Relaxed surfaces of La3Pd4P4 (Immm)

Miller indices refer to the conventional cell with roughly a = 4.2 Å, b = 4.2 Å, c = 24.6 Å. A slab's termination, or an adsorbate's site, needn't be the most stable one. Unless it was free, the lattice is the bulk crystal's, which may come from another functional.

A (001) slab (6 La, 8 P and 8 Pd atoms), relaxed in RPBE:
22
Lattice="4.2285 0 0 0 8.467 0 0 0 28.0308" pbc="T T F"
La 0 8.46 8.048
P 2.114 1.83 9.022
P 2.114 6.605 9.084
Pd 0 2.117 10.198
Pd 0 6.338 10.212
La 2.114 4.208 11.371
La 2.114 0.028 11.548
P 0 2.17 12.63
P 0 6.299 12.631
Pd 2.114 2.138 14.039
Pd 0 4.251 14.043
Pd 2.114 6.333 13.987
Pd 0 8.446 13.991
P 2.114 4.285 15.4
P 2.114 8.414 15.401
La 0 2.088 16.482
La 0 6.376 16.66
Pd 2.114 0 17.832
Pd 2.114 4.246 17.818
P 0 3.978 18.947
P 0 0.287 19.009
La 2.114 2.124 19.983

A (001) slab with H added as an adsorbate (1 H, 12 La, 16 P and 16 Pd atoms), relaxed in RPBE with the first 26 atoms held:
45
Lattice="8.457 0 0 0 8.467 0 0 0 28.0308" pbc="T T F"
La 0 8.46 6.798
La 4.228 8.46 6.798
P 2.114 1.83 7.772
P 6.343 1.83 7.772
P 2.114 6.605 7.834
P 6.343 6.605 7.834
Pd 0 2.117 8.948
Pd 4.228 2.117 8.948
Pd 0 6.338 8.962
Pd 4.228 6.338 8.962
La 2.114 4.208 10.121
La 6.343 4.208 10.121
La 2.114 0.028 10.298
La 6.343 0.028 10.298
P 0 2.17 11.38
P 4.228 2.17 11.38
P 0 6.299 11.381
P 4.228 6.299 11.381
Pd 2.114 6.333 12.737
Pd 6.343 6.333 12.737
Pd 0 8.446 12.741
Pd 4.228 8.446 12.741
Pd 2.114 2.138 12.789
Pd 6.343 2.138 12.789
Pd 0 4.251 12.793
Pd 4.228 4.251 12.793
P 2.12 4.283 14.166
P 6.337 4.283 14.166
P 2.124 8.417 14.164
P 6.333 8.417 14.164
La 0 2.1 15.216
La 4.228 2.1 15.216
La 0 6.373 15.403
La 4.228 6.367 15.399
Pd 2.156 0.019 16.601
Pd 6.301 0.019 16.601
Pd 2.154 4.225 16.597
Pd 6.303 4.225 16.597
P 0 0.222 17.643
P 0 4.033 17.596
P 4.228 3.861 17.723
P 4.228 0.432 17.765
La 1.907 2.121 18.89
La 6.55 2.121 18.89
H 0 2.145 20.294

A (001) slab with H added as an adsorbate (1 H, 12 La, 16 P and 16 Pd atoms), relaxed in RPBE with the first 26 atoms held:
45
Lattice="8.457 0 0 0 8.467 0 0 0 28.0308" pbc="T T F"
La 0 8.46 6.798
La 4.228 8.46 6.798
P 2.114 1.83 7.772
P 6.343 1.83 7.772
P 2.114 6.605 7.834
P 6.343 6.605 7.834
Pd 0 2.117 8.948
Pd 4.228 2.117 8.948
Pd 0 6.338 8.962
Pd 4.228 6.338 8.962
La 2.114 4.208 10.121
La 6.343 4.208 10.121
La 2.114 0.028 10.298
La 6.343 0.028 10.298
P 0 2.17 11.38
P 4.228 2.17 11.38
P 0 6.299 11.381
P 4.228 6.299 11.381
Pd 2.114 6.333 12.737
Pd 6.343 6.333 12.737
Pd 0 8.446 12.741
Pd 4.228 8.446 12.741
Pd 2.114 2.138 12.789
Pd 6.343 2.138 12.789
Pd 0 4.251 12.793
Pd 4.228 4.251 12.793
P 2.112 4.28 14.151
P 6.345 4.28 14.151
P 2.115 8.42 14.17
P 6.342 8.42 14.17
La 0 2.054 15.216
La 4.228 2.109 15.242
La 0 6.34 15.358
La 4.228 6.375 15.436
Pd 2.098 0.027 16.6
Pd 6.359 0.027 16.6
Pd 2.105 4.228 16.558
Pd 6.352 4.228 16.558
P 0 3.823 17.713
P 4.228 4.011 17.727
P 4.228 0.247 17.789
P 0 0.126 17.925
H 0 7.281 18.518
La 2.193 2.146 18.755
La 6.264 2.146 18.755
